Crystal record: Ba3PBi (P-6m2)

Ba3PBi was derived from Sr3PBi (P-6m2; itself a randomly generated crystal) by replacing Sr by Ba.

Structure relaxed by PBE in our DFT code. Also run on that structure: the hybrid HSE06@PBE (GPAW). Relaxed separately: the machine-learned potential PET-OMat-S and r2SCAN (our DFT code).

Computing times, on virtual CPUs of a shared Intel Xeon (Granite Rapids) server
Method | k-points | One run
PBE (our DFT code) | 8×8×4 | 36 s on 1 CPU
r2SCAN (our DFT code) | 8×8×4 | 48 s on 1 CPU
HSE06@PBE (GPAW) | 5×5×2 | not given
PET-OMat-S | n/a | under 1 s on 1 CPU
One run is the wall time to compute the 5-atom cell from scratch, at fixed geometry with those k-points, plus any analysis of its bands, orbitals and charges, which differs between methods.

A machine-learned potential finds that this structure, once disturbed, distorts and gains at least 192 meV per atom. Spin-orbit coupling is left out of the properties listed below, though the crystal holds Bi. The formation energy's elemental references include orthorhombic P.

The crystal is hexagonal (P-6m2). Its primitive cell in POSCAR format:
Ba3PBi
1.0
5.3745 0 0
-2.6872 4.6544 0
0 0 9.9565
P Ba Bi
1 3 1
Direct
0.6667 0.3333 0.5
0.6667 0.3333 0.1847
0.3333 0.6667 0.5
0.6667 0.3333 0.8153
0 0 0

At 0 K, PET-OMat-S finds almost no stiffness against one strain.

Method | Band gap (eV) | Formation energy (eV/atom) | Volume per atom (Å³)
PBE | 0.21 | −0.796 | 49.81
HSE06@PBE | 0.74 | n/a | n/a
PET-OMat-S | n/a | −0.772 | 50.32
r2SCAN | 0.52 | −0.975 | 49.71